Relaxed structures: I-42m Zr3GeO8(101) on I-42d AgGaTe2(101)

3 cells of Zr3GeO8(101) on 2 of AgGaTe2(101), with [11-1] along [010]; the film is strained by +0.9% and −2.0% in the plane and +0.7% along its normal. The learned potential PET-MAD placed the film on the substrate, for up to three pairs of terminations. DFT then relaxed up to 6 Å on each side of the interface, with the rest of the substrate held and the rest of the film rigid, and the same atoms of each slab alone.

The strained slab of I-42m Zr3GeO8(101) alone (12 Ge, 96 O and 36 Zr atoms), relaxed in r2SCAN+rVV10:
144
Lattice="6.3196 0 0 0 13.6224 0 0 0 32" pbc="T T F"
O 4.095 1.991 7.031
O 6.202 6.532 7.031
O 1.989 11.073 7.031
Zr 4.866 0.351 7.769
O 1.647 3.007 7.833
Zr 0.653 4.892 7.768
O 3.753 7.548 7.834
Zr 2.76 9.433 7.769
O 5.86 12.089 7.834
O 0.48 0.712 8.275
O 2.586 5.252 8.275
O 4.693 9.793 8.275
Zr 3.522 3.297 8.543
Zr 5.628 7.838 8.544
Zr 1.416 12.379 8.544
O 5.658 3.654 8.621
O 1.445 8.195 8.621
O 3.552 12.736 8.621
O 4.51 1.491 9.54
O 0.297 6.032 9.54
O 2.403 10.573 9.54
Zr 0.547 2.209 9.646
Zr 2.654 6.75 9.646
Zr 4.761 11.29 9.646
O 1.978 0.282 10.338
O 2.384 2.887 10.265
O 4.085 4.823 10.338
O 4.491 7.428 10.265
O 6.191 9.364 10.338
O 0.278 11.968 10.265
Ge 3.566 0.789 10.916
Ge 5.673 5.33 10.916
Ge 1.46 9.871 10.916
O 0.221 3.853 11.348
O 2.327 8.394 11.348
O 4.434 12.935 11.348
O 6.301 1.36 11.493
O 2.088 5.901 11.493
O 4.195 10.442 11.493
Zr 2.625 4.021 11.985
Zr 4.731 8.561 11.985
Zr 0.518 13.102 11.985
O 3.819 1.916 12.256
O 5.926 6.457 12.256
O 1.713 10.998 12.256
O 4.431 4.33 12.912
O 0.218 8.871 12.912
O 2.324 13.411 12.912
Zr 5.76 2.66 13.102
Zr 1.547 7.201 13.102
Zr 3.653 11.741 13.102
O 1.589 2.777 13.272
O 3.695 7.318 13.272
O 5.802 11.859 13.272
O 0.156 0.76 13.993
O 2.262 5.301 13.993
O 4.369 9.842 13.993
Zr 2.586 1.3 14.277
Zr 4.692 5.841 14.277
Zr 0.479 10.382 14.277
O 4.373 2.215 14.713
O 0.16 6.756 14.713
O 2.267 11.297 14.713
O 6.165 4.081 14.794
O 1.952 8.622 14.794
O 4.059 13.163 14.794
Ge 1.467 4.519 15.371
Ge 3.573 9.06 15.371
Ge 5.68 13.601 15.371
O 2.21 3.012 15.932
O 4.317 7.553 15.932
O 0.104 12.094 15.932
O 1.96 0.492 16.04
O 4.066 5.033 16.04
O 6.173 9.574 16.04
Zr 4.602 3.126 16.542
Zr 0.389 7.667 16.542
Zr 2.496 12.208 16.542
O 5.791 1.106 16.743
O 1.578 5.647 16.743
O 3.685 10.188 16.743
O 0.078 3.482 17.462
O 2.184 8.023 17.462
O 4.291 12.564 17.462
Zr 1.407 1.812 17.651
Zr 3.513 6.353 17.651
Zr 5.62 10.894 17.651
O 3.555 1.93 17.822
O 5.662 6.47 17.822
O 1.448 11.011 17.822
O 4.229 4.453 18.543
O 0.016 8.994 18.543
O 2.122 13.535 18.543
Zr 4.552 0.452 18.827
Zr 0.339 4.993 18.827
Zr 2.446 9.534 18.827
O 0.02 1.368 19.262
O 1.812 3.233 19.344
O 2.126 5.908 19.262
O 3.919 7.774 19.344
O 4.233 10.449 19.262
O 6.025 12.315 19.344
Ge 3.442 3.652 19.922
Ge 5.548 8.192 19.922
Ge 1.335 12.733 19.922
O 4.201 2.164 20.457
O 6.307 6.705 20.457
O 2.094 11.246 20.457
O 6.063 4.209 20.668
O 1.85 8.75 20.668
O 3.956 13.291 20.668
Zr 0.312 2.305 21.019
Zr 2.419 6.846 21.019
Zr 4.525 11.386 21.019
O 1.402 0.26 21.273
O 3.508 4.8 21.273
O 5.615 9.341 21.273
O 2.058 2.676 21.968
O 4.165 7.217 21.968
O 6.272 11.757 21.968
Zr 3.281 0.973 22.279
Zr 5.387 5.514 22.279
Zr 1.174 10.055 22.279
O 5.551 1.235 22.462
O 1.337 5.776 22.462
O 3.444 10.316 22.462
O 0.071 3.645 23.422
O 2.178 8.185 23.422
O 4.284 12.726 23.422
Zr 2.465 4.157 23.46
Zr 4.571 8.697 23.46
Zr 0.358 13.238 23.46
O 1.996 0.57 23.715
O 4.102 5.11 23.715
O 6.209 9.651 23.715
O 3.75 2.493 23.879
O 5.857 7.034 23.879
O 1.643 11.575 23.879
Ge 5.483 2.289 24.04
Ge 1.27 6.83 24.04
Ge 3.376 11.371 24.04
O 5.989 0.958 24.994
O 1.776 5.498 24.994
O 3.882 10.039 24.994

The interface (16 Ag, 16 Ga, 12 Ge, 96 O, 32 Te and 36 Zr atoms), relaxed in r2SCAN+rVV10:
208
Lattice="6.3196 0 0 0 13.6224 0 0 0 53.76" pbc="T T F"
Te 4.111 4.024 6.723
Te 0.951 10.836 6.723
Ag 6.155 2.561 7.447
Ag 2.995 9.372 7.447
Ag 5.965 5.405 8.153
Ag 2.805 12.217 8.153
Te 1.735 1.196 8.634
Te 4.894 8.007 8.634
Ga 3.245 3.361 9.084
Ga 0.085 10.172 9.084
Te 1.73 5.393 9.899
Te 4.889 12.204 9.899
Ga 0.014 0.698 10.576
Ga 3.174 7.51 10.576
Te 4.747 2.707 11.165
Te 1.588 9.518 11.165
Ag 0 4.827 11.981
Ag 3.16 11.638 11.981
Te 1.468 0.085 12.681
Te 4.628 6.896 12.681
Ag 3.16 2.155 13.381
Ag 0 8.966 13.381
Te 1.58 4.276 14.18
Te 4.74 11.087 14.18
Ga 3.16 6.293 14.781
Ga 0 13.104 14.781
Te 4.852 1.551 15.48
Te 1.692 8.362 15.48
Ga 0 3.62 16.18
Ga 3.16 10.432 16.18
Te 4.74 5.638 16.781
Te 1.58 12.449 16.781
Ag 3.16 0.948 17.58
Ag 0 7.759 17.58
Te 1.468 3.017 18.28
Te 4.628 9.828 18.28
Ag 3.16 5.086 18.98
Ag 0 11.897 18.98
Te 4.74 0.396 19.779
Te 1.58 7.207 19.779
Ga 0 2.414 20.379
Ga 3.16 9.225 20.379
Te 4.852 4.483 21.079
Te 1.692 11.294 21.079
Ga 0 6.552 21.779
Ga 3.16 13.363 21.779
Te 1.58 1.758 22.38
Te 4.74 8.569 22.38
Ag 3.222 3.871 23.298
Ag 0.127 10.589 23.258
Te 4.618 12.661 23.765
Te 1.448 5.959 23.898
Ag 6.259 1.119 24.435
Ag 3.321 7.89 24.721
Te 4.867 3.22 25.458
Te 1.583 10.01 25.527
Ga 2.941 12.211 25.703
Ga 0.08 5.31 26.079
Te 1.462 0.461 26.658
Te 4.974 7.539 26.97
Ga 3.186 2.268 27.335
Ga 6.09 10.018 27.425
Te 2.152 4.653 27.561
Te 4.661 12.205 27.591
O 3.474 1.592 29.103
O 6.139 10.063 29.314
O 0.881 6.364 29.506
O 4.834 4.19 29.664
O 0.652 13.21 29.75
O 2.887 8.732 29.75
Zr 2.614 13.277 29.805
Zr 0.464 4.36 29.923
Zr 4.82 8.501 29.921
O 6.182 2.305 30.624
O 2.024 11.374 30.642
O 4.097 6.716 30.725
Zr 6.12 11.713 30.749
Zr 3.97 2.769 30.763
Zr 1.877 7.386 30.835
O 2.138 3.745 31.113
O 4.268 12.794 31.097
O 2.356 0.952 31.413
O 6.308 8.161 31.371
O 4.527 10.061 31.398
O 0.195 5.317 31.713
Ge 0.691 1.43 31.902
Ge 2.884 10.513 31.912
Ge 4.9 5.924 32.073
O 2.168 9.012 32.508
O 0.025 13.526 32.502
O 4.479 1.905 32.599
O 4.165 4.413 32.572
O 2.373 6.46 32.648
O 0.301 11.004 32.611
Zr 1.865 4.529 33.095
Zr 4.016 13.598 33.052
Zr 6.104 9.105 33.172
O 0.687 2.538 33.289
O 2.824 11.64 33.282
O 4.89 7.053 33.415
O 2.221 0.348 34.052
O 4.297 9.444 34.059
Zr 5.063 3.206 34.24
O 0.105 4.848 34.158
Zr 2.963 7.76 34.249
Zr 0.877 12.337 34.212
O 2.906 3.338 34.428
O 0.827 7.903 34.428
O 5.039 12.428 34.398
O 4.38 1.321 35.132
O 2.273 5.861 35.132
O 0.167 10.402 35.132
Zr 1.95 1.861 35.416
Zr 6.163 6.402 35.416
Zr 4.056 10.942 35.416
O 0.477 0.101 35.933
O 0.162 2.776 35.851
O 4.69 4.642 35.933
O 4.375 7.317 35.851
O 2.583 9.182 35.933
O 2.269 11.858 35.851
Ge 5.175 0.539 36.51
Ge 3.069 5.08 36.51
Ge 0.962 9.62 36.51
O 2.325 3.573 37.071
O 0.219 8.114 37.071
O 4.432 12.655 37.071
O 2.575 1.053 37.178
O 0.469 5.593 37.178
O 4.682 10.134 37.178
Zr 6.253 3.687 37.681
Zr 4.146 8.227 37.681
Zr 2.04 12.768 37.681
O 5.064 1.667 37.882
O 2.957 6.207 37.882
O 0.851 10.748 37.882
O 4.458 4.043 38.6
O 2.351 8.584 38.6
O 0.245 13.124 38.6
Zr 3.129 2.373 38.79
Zr 1.022 6.913 38.79
Zr 5.235 11.454 38.79
O 0.98 2.49 38.96
O 5.194 7.031 38.96
O 3.087 11.572 38.96
O 2.413 0.473 39.681
O 0.307 5.014 39.681
O 4.52 9.555 39.681
Zr 6.303 1.013 39.965
Zr 4.197 5.554 39.965
Zr 2.09 10.095 39.965
O 4.516 1.928 40.401
O 2.409 6.469 40.401
O 0.303 11.01 40.401
O 2.723 3.794 40.482
O 0.617 8.335 40.482
O 4.83 12.876 40.482
Ge 1.102 4.232 41.06
Ge 5.315 8.773 41.06
Ge 3.209 13.314 41.06
O 0.359 2.725 41.62
O 4.572 7.266 41.62
O 2.465 11.807 41.62
O 0.609 0.205 41.728
O 4.822 4.746 41.728
O 2.716 9.287 41.728
Zr 4.282 2.799 42.219
Zr 2.175 7.339 42.219
Zr 0.069 11.88 42.219
O 3.046 0.953 42.278
O 0.94 5.493 42.278
O 5.153 10.034 42.278
O 2.496 3.26 43.244
O 0.389 7.801 43.244
O 4.602 12.341 43.244
Zr 1.199 1.529 43.294
Zr 5.413 6.07 43.294
Zr 3.306 10.611 43.294
O 5.384 1.681 43.536
O 3.277 6.221 43.536
O 1.171 10.762 43.536
O 4.732 4.232 44.418
O 2.626 8.773 44.418
O 0.519 13.314 44.418
Zr 4.639 0.159 44.712
O 2.752 0.992 44.74
Zr 2.532 4.7 44.712
O 0.646 5.533 44.74
Zr 0.426 9.241 44.712
O 4.859 10.074 44.74
O 0.81 2.668 45.286
O 5.024 7.209 45.286
O 2.917 11.749 45.286
Ge 5.568 3.431 45.802
Ge 3.462 7.971 45.802
Ge 1.355 12.512 45.802
O 4.611 2.003 46.258
O 2.504 6.544 46.258
O 0.398 11.085 46.258
Zr 2.513 1.911 46.446
Zr 0.407 6.451 46.446
Zr 4.62 10.992 46.446
O 2.753 3.881 46.509
O 0.647 8.421 46.509
O 4.86 12.962 46.509
O 1.667 0.1 47.041
O 5.88 4.641 47.041
O 3.774 9.182 47.041

The strained slab of I-42m Zr3GeO8(101) alone (12 Ge, 96 O and 36 Zr atoms), relaxed in r2SCAN+rVV10:
144
Lattice="6.3196 0 0 0 13.6224 0 0 0 32" pbc="T T F"
O 3.487 1.411 7.134
O 1.381 5.952 7.134
O 5.593 10.493 7.134
O 4.889 4.18 7.514
O 2.782 8.72 7.515
O 0.676 13.261 7.514
Zr 0.514 4.284 7.798
Zr 4.727 8.825 7.798
Zr 2.621 13.366 7.798
O 6.213 2.26 8.482
Zr 4.007 2.713 8.55
O 4.107 6.801 8.482
Zr 1.9 7.253 8.549
O 2 11.342 8.482
Zr 6.113 11.794 8.549
O 2.152 3.671 8.987
O 0.046 8.212 8.987
O 4.259 12.753 8.987
O 2.309 0.876 9.427
O 0.203 5.417 9.427
O 4.415 9.958 9.427
Ge 0.648 1.413 9.816
Ge 4.861 5.954 9.816
Ge 2.754 10.495 9.816
O 4.503 1.892 10.433
O 4.201 4.434 10.394
O 2.396 6.433 10.433
O 2.094 8.975 10.395
O 0.289 10.974 10.433
O 6.306 13.515 10.395
Zr 1.896 4.516 10.941
Zr 6.109 9.057 10.941
Zr 4.003 13.598 10.941
O 0.686 2.543 11.165
O 4.899 7.084 11.165
O 2.792 11.624 11.165
O 2.21 0.317 11.942
O 0.104 4.858 11.942
O 4.317 9.399 11.942
Zr 5.067 3.212 12.068
Zr 2.96 7.753 12.068
Zr 0.854 12.294 12.068
O 2.918 3.323 12.253
O 0.811 7.864 12.253
O 5.024 12.405 12.253
O 4.373 1.298 12.966
O 2.267 5.839 12.966
O 0.16 10.379 12.966
Zr 1.944 1.838 13.25
Zr 6.157 6.379 13.25
Zr 4.05 10.919 13.25
O 0.156 2.753 13.686
O 4.369 7.294 13.686
O 2.263 11.835 13.686
O 0.471 0.078 13.767
O 4.684 4.619 13.767
O 2.577 9.16 13.767
Ge 5.169 0.516 14.345
Ge 3.062 5.057 14.345
Ge 0.956 9.598 14.345
O 2.319 3.55 14.905
O 0.212 8.091 14.905
O 4.426 12.632 14.905
O 2.569 1.03 15.013
O 0.463 5.571 15.013
O 4.676 10.111 15.013
Zr 6.247 3.664 15.515
Zr 4.14 8.204 15.515
Zr 2.033 12.745 15.515
O 5.058 1.644 15.716
O 2.951 6.185 15.716
O 0.845 10.725 15.716
O 4.452 4.02 16.435
O 2.345 8.561 16.435
O 0.238 13.101 16.435
Zr 3.123 2.35 16.624
Zr 1.016 6.891 16.624
Zr 5.229 11.431 16.624
O 0.974 2.467 16.795
O 5.187 7.008 16.795
O 3.081 11.549 16.795
O 2.407 0.45 17.516
O 0.3 4.991 17.516
O 4.514 9.532 17.516
Zr 6.297 0.99 17.8
Zr 4.19 5.531 17.8
Zr 2.084 10.072 17.8
O 4.509 1.905 18.235
O 2.403 6.446 18.235
O 0.296 10.987 18.235
O 2.717 3.771 18.317
O 0.611 8.312 18.317
O 4.824 12.853 18.317
Ge 1.096 4.209 18.894
Ge 5.309 8.75 18.894
Ge 3.203 13.291 18.894
O 0.353 2.702 19.454
O 4.566 7.243 19.454
O 2.459 11.784 19.454
O 0.603 0.182 19.562
O 4.816 4.723 19.562
O 2.709 9.264 19.562
O 3.04 0.93 20.113
Zr 4.276 2.776 20.054
O 0.934 5.47 20.113
Zr 2.169 7.317 20.054
O 5.147 10.011 20.113
Zr 0.062 11.857 20.054
Zr 1.193 1.506 21.129
O 2.49 3.237 21.079
Zr 5.406 6.047 21.129
O 0.383 7.778 21.079
Zr 3.3 10.588 21.129
O 4.596 12.319 21.079
O 5.378 1.658 21.371
O 3.271 6.199 21.371
O 1.165 10.739 21.371
O 4.726 4.209 22.253
O 2.619 8.75 22.253
O 0.513 13.291 22.253
Zr 4.633 0.137 22.546
Zr 2.526 4.677 22.546
Zr 0.419 9.218 22.546
O 2.746 0.969 22.574
O 0.64 5.51 22.574
O 4.853 10.051 22.574
O 0.804 2.645 23.12
O 5.017 7.186 23.12
O 2.911 11.727 23.12
Ge 5.562 3.408 23.637
Ge 3.455 7.949 23.637
Ge 1.349 12.489 23.637
O 4.604 1.98 24.092
O 2.498 6.521 24.092
O 0.391 11.062 24.092
Zr 2.507 1.888 24.28
O 2.747 3.858 24.344
Zr 0.401 6.429 24.28
O 0.641 8.399 24.344
Zr 4.614 10.969 24.28
O 4.854 12.939 24.344
O 1.661 0.077 24.876
O 5.874 4.618 24.876
O 3.768 9.159 24.876

The interface (16 Ag, 16 Ga, 12 Ge, 96 O, 32 Te and 36 Zr atoms), relaxed in r2SCAN+rVV10:
208
Lattice="6.3196 0 0 0 13.6224 0 0 0 53.76" pbc="T T F"
Te 4.111 4.024 6.667
Te 0.951 10.836 6.667
Ag 6.155 2.561 7.391
Ag 2.995 9.372 7.391
Ag 5.965 5.405 8.096
Ag 2.805 12.217 8.096
Te 1.735 1.196 8.578
Te 4.894 8.007 8.578
Ga 3.245 3.361 9.027
Ga 0.085 10.172 9.027
Te 1.73 5.393 9.842
Te 4.889 12.204 9.842
Ga 0.014 0.698 10.52
Ga 3.174 7.51 10.52
Te 4.747 2.707 11.108
Te 1.588 9.518 11.108
Ag 0 4.827 11.925
Ag 3.16 11.638 11.925
Te 1.468 0.085 12.625
Te 4.628 6.896 12.625
Ag 3.16 2.155 13.325
Ag 0 8.966 13.325
Te 1.58 4.276 14.123
Te 4.74 11.087 14.123
Ga 3.16 6.293 14.724
Ga 0 13.104 14.724
Te 4.852 1.551 15.424
Te 1.692 8.362 15.424
Ga 0 3.62 16.124
Ga 3.16 10.432 16.124
Te 4.74 5.638 16.724
Te 1.58 12.449 16.724
Ag 3.16 0.948 17.523
Ag 0 7.759 17.523
Te 1.468 3.017 18.223
Te 4.628 9.828 18.223
Ag 3.16 5.086 18.923
Ag 0 11.897 18.923
Te 4.74 0.396 19.722
Te 1.58 7.207 19.722
Ga 0 2.414 20.323
Ga 3.16 9.225 20.323
Te 4.852 4.483 21.022
Te 1.692 11.294 21.022
Ga 0 6.552 21.722
Ga 3.16 13.363 21.722
Te 1.58 1.758 22.323
Te 4.74 8.569 22.323
Ag 3.288 3.793 23.232
Ag 0.051 10.668 23.201
Te 1.406 5.853 23.735
Te 4.655 12.765 23.818
Ag 3.136 7.877 24.401
Ag 0.143 1.112 24.657
Te 1.737 10.05 25.324
Te 4.727 3.183 25.533
Ga 6.013 5.435 25.688
Ga 3.293 12.092 25.975
Te 4.668 7.415 26.642
Te 1.835 0.584 26.886
Ga 0.172 9.167 27.257
Ga 2.845 3.087 27.428
Te 1.61 5.409 27.39
Te 5.189 11.392 27.639
O 0.27 8.734 29.16
O 2.68 3.464 29.253
O 4.381 13.482 29.531
Zr 4.357 9.411 29.792
Zr 2.324 0.175 29.916
Zr 0.175 4.758 29.866
O 4.843 5.746 29.996
O 3.004 7.829 30.013
O 2.71 10.42 29.979
O 0.736 1.315 30.114
O 0.872 12.331 30.204
O 5.268 3.15 30.261
Ge 1.329 8.104 30.477
Ge 5.5 12.687 30.628
Ge 3.594 3.345 30.747
O 0.809 6.466 31.016
O 4.97 11.014 31.147
O 2.945 1.814 31.34
O 5.105 8.481 31.423
O 1.047 3.953 31.475
O 2.966 12.968 31.624
Zr 4.513 6.58 31.788
Zr 2.359 11.084 31.827
Zr 0.357 2.053 31.88
O 1.194 9.149 31.918
O 3.405 4.598 32.005
O 5.483 0.055 32.126
O 2.771 6.995 32.779
O 4.914 2.456 32.873
O 0.652 11.482 32.859
Zr 1.516 5.312 33.014
Zr 5.673 9.836 32.996
Zr 3.6 0.732 33.098
O 5.668 5.475 33.08
O 3.503 9.968 33.122
O 1.419 0.935 33.232
O 0.751 3.491 33.995
O 4.946 7.98 33.974
O 2.81 12.53 34.032
Zr 4.728 3.963 34.194
Zr 2.595 8.473 34.201
Zr 0.488 13.017 34.184
O 2.927 4.89 34.603
O 0.804 9.381 34.606
O 5.009 0.289 34.669
O 1.095 6.7 34.732
O 5.292 11.218 34.729
O 3.212 2.192 34.753
Ge 1.584 2.615 35.296
Ge 5.797 7.156 35.296
Ge 3.69 11.697 35.296
O 0.841 1.108 35.857
O 5.054 5.649 35.857
O 2.947 10.19 35.857
O 5.304 3.129 35.965
O 3.197 7.669 35.965
O 1.091 12.21 35.965
Zr 4.768 1.222 36.467
Zr 2.661 5.763 36.467
Zr 0.555 10.303 36.467
O 1.472 3.743 36.668
O 5.686 8.284 36.668
O 3.579 12.824 36.668
O 2.973 1.578 37.387
O 0.866 6.119 37.387
O 5.08 10.659 37.387
Zr 5.857 4.449 37.576
Zr 3.751 8.989 37.576
Zr 1.644 13.53 37.576
O 5.815 0.025 37.747
O 3.709 4.566 37.747
O 1.602 9.107 37.747
O 5.142 2.549 38.468
O 3.035 7.09 38.468
O 0.928 11.63 38.468
Zr 2.712 3.089 38.752
Zr 0.605 7.63 38.752
Zr 4.818 12.171 38.752
O 0.924 4.004 39.187
O 5.137 8.545 39.187
O 3.031 13.086 39.187
O 1.239 1.329 39.269
O 5.452 5.87 39.269
O 3.345 10.411 39.269
Ge 5.937 1.767 39.846
Ge 3.831 6.308 39.846
Ge 1.724 10.849 39.846
O 5.194 0.261 40.406
O 3.087 4.801 40.406
O 0.981 9.342 40.406
O 3.337 2.281 40.514
O 1.231 6.822 40.514
O 5.444 11.362 40.514
Zr 2.801 0.374 41.017
Zr 0.695 4.915 41.017
Zr 4.908 9.456 41.017
O 5.826 2.895 41.217
O 3.719 7.436 41.217
O 1.613 11.977 41.217
O 1.012 0.728 41.941
O 5.225 5.269 41.941
O 3.118 9.809 41.941
Zr 3.898 3.614 42.104
Zr 1.792 8.155 42.104
Zr 6.005 12.696 42.104
O 1.743 3.708 42.254
O 5.956 8.249 42.254
O 3.85 12.79 42.254
O 3.13 1.742 43.029
O 1.023 6.282 43.029
O 5.236 10.823 43.029
Zr 0.772 2.222 43.315
Zr 4.985 6.763 43.315
Zr 2.878 11.304 43.315
O 5.637 0.502 43.787
O 5.308 3.132 43.792
O 3.53 5.043 43.787
O 3.202 7.673 43.792
O 1.424 9.584 43.787
O 1.095 12.214 43.792
Ge 4.066 1.055 44.343
Ge 1.96 5.596 44.343
Ge 6.173 10.136 44.343
O 1.272 4.001 44.781
O 5.485 8.542 44.781
O 3.378 13.083 44.781
O 1.284 1.427 45.234
O 5.498 5.968 45.234
O 3.391 10.509 45.234
O 3.854 2.113 45.729
Zr 5.031 3.976 45.72
O 1.748 6.654 45.729
Zr 2.925 8.517 45.72
O 5.961 11.194 45.729
Zr 0.818 13.058 45.72
Zr 1.918 3.042 46.415
Zr 6.131 7.583 46.415
Zr 4.025 12.123 46.415
O 3.344 4.356 46.75
O 1.238 8.897 46.75
O 5.451 13.438 46.75
O 0.092 3.51 47.091
O 4.305 8.05 47.091
O 2.198 12.591 47.091

The strained slab of I-42m Zr3GeO8(101) alone (12 Ge, 96 O and 36 Zr atoms), relaxed in r2SCAN+rVV10:
144
Lattice="6.3196 0 0 0 13.6224 0 0 0 32" pbc="T T F"
O 2.259 4.017 7.134
O 0.153 8.558 7.134
O 4.366 13.099 7.134
Zr 2.418 0.062 7.689
O 0.759 1.218 7.73
Zr 0.311 4.603 7.689
O 4.972 5.758 7.73
Zr 4.524 9.144 7.689
O 2.865 10.299 7.73
O 5.131 3.156 7.849
O 3.024 7.696 7.849
O 0.918 12.237 7.849
Ge 3.435 3.442 8.307
Ge 1.329 7.982 8.307
Ge 5.542 12.523 8.307
O 3.001 1.781 8.87
O 0.895 6.322 8.87
O 5.108 10.863 8.87
O 0.83 3.824 9.396
O 5.043 8.365 9.396
O 2.937 12.906 9.396
Zr 0.245 1.87 9.515
Zr 4.458 6.411 9.515
Zr 2.352 10.952 9.515
O 3.328 4.528 9.742
O 1.221 9.069 9.742
O 5.434 13.61 9.742
O 4.891 2.393 10.618
O 2.784 6.934 10.618
O 0.678 11.475 10.618
Zr 3.589 0.728 10.843
Zr 1.482 5.268 10.843
Zr 5.696 9.809 10.843
O 1.403 0.931 10.914
O 5.617 5.472 10.914
O 3.51 10.013 10.914
O 0.711 3.514 11.875
O 4.924 8.055 11.875
O 2.817 12.596 11.875
Zr 4.744 3.902 11.979
Zr 2.637 8.443 11.979
Zr 0.53 12.983 11.979
O 5.046 0.298 12.405
O 2.939 4.839 12.405
O 0.833 9.379 12.405
O 3.202 2.141 12.523
O 1.095 6.682 12.523
O 5.308 11.223 12.523
Ge 1.589 2.59 13.095
Ge 5.802 7.131 13.095
Ge 3.696 11.672 13.095
O 0.846 1.084 13.656
O 5.059 5.624 13.656
O 2.952 10.165 13.656
O 5.309 3.104 13.764
O 3.203 7.645 13.764
O 1.096 12.186 13.764
Zr 4.773 1.197 14.266
Zr 2.667 5.738 14.266
Zr 0.56 10.279 14.266
O 1.478 3.718 14.467
O 5.691 8.259 14.467
O 3.584 12.8 14.467
O 2.978 1.553 15.186
O 0.872 6.094 15.186
O 5.085 10.635 15.186
Zr 5.862 4.424 15.375
Zr 3.756 8.965 15.375
Zr 1.649 13.506 15.375
O 5.821 0.001 15.546
O 3.714 4.542 15.546
O 1.607 9.082 15.546
O 5.147 2.524 16.267
O 3.04 7.065 16.267
O 0.934 11.606 16.267
Zr 2.717 3.064 16.551
Zr 0.61 7.605 16.551
Zr 4.824 12.146 16.551
O 0.93 3.98 16.986
O 5.143 8.52 16.986
O 3.036 13.061 16.986
O 1.244 1.305 17.068
O 5.457 5.845 17.068
O 3.35 10.386 17.068
Ge 5.942 1.743 17.645
Ge 3.836 6.283 17.645
Ge 1.729 10.824 17.645
O 5.199 0.236 18.205
O 3.092 4.777 18.205
O 0.986 9.318 18.205
O 3.343 2.256 18.313
O 1.236 6.797 18.313
O 5.449 11.338 18.313
Zr 2.807 0.349 18.816
Zr 0.7 4.89 18.816
Zr 4.913 9.431 18.816
O 5.831 2.87 19.016
O 3.724 7.411 19.016
O 1.618 11.952 19.016
O 1.017 0.703 19.741
O 5.23 5.244 19.741
O 3.123 9.785 19.741
Zr 3.904 3.59 19.903
Zr 1.797 8.131 19.903
Zr 6.01 12.671 19.903
O 1.748 3.684 20.053
O 5.962 8.224 20.053
O 3.855 12.765 20.053
O 3.135 1.717 20.828
O 1.028 6.258 20.828
O 5.242 10.799 20.828
Zr 0.777 2.197 21.114
Zr 4.99 6.738 21.114
Zr 2.883 11.279 21.114
O 5.642 0.478 21.587
O 5.314 3.108 21.592
O 3.536 5.019 21.587
O 3.207 7.649 21.592
O 1.429 9.559 21.587
O 1.1 12.189 21.592
Ge 4.071 1.03 22.142
Ge 1.965 5.571 22.142
Ge 6.178 10.112 22.142
O 1.277 3.977 22.58
O 5.49 8.518 22.58
O 3.384 13.058 22.58
O 1.29 1.403 23.033
O 5.503 5.944 23.033
O 3.396 10.484 23.033
O 3.859 2.088 23.528
Zr 5.037 3.951 23.519
O 1.753 6.629 23.528
Zr 2.93 8.492 23.519
O 5.966 11.17 23.528
Zr 0.824 13.033 23.519
Zr 1.924 3.017 24.214
Zr 6.137 7.558 24.214
Zr 4.03 12.099 24.214
O 3.349 4.331 24.549
O 1.243 8.872 24.549
O 5.456 13.413 24.549
O 0.097 3.485 24.89
O 4.31 8.026 24.89
O 2.204 12.567 24.89
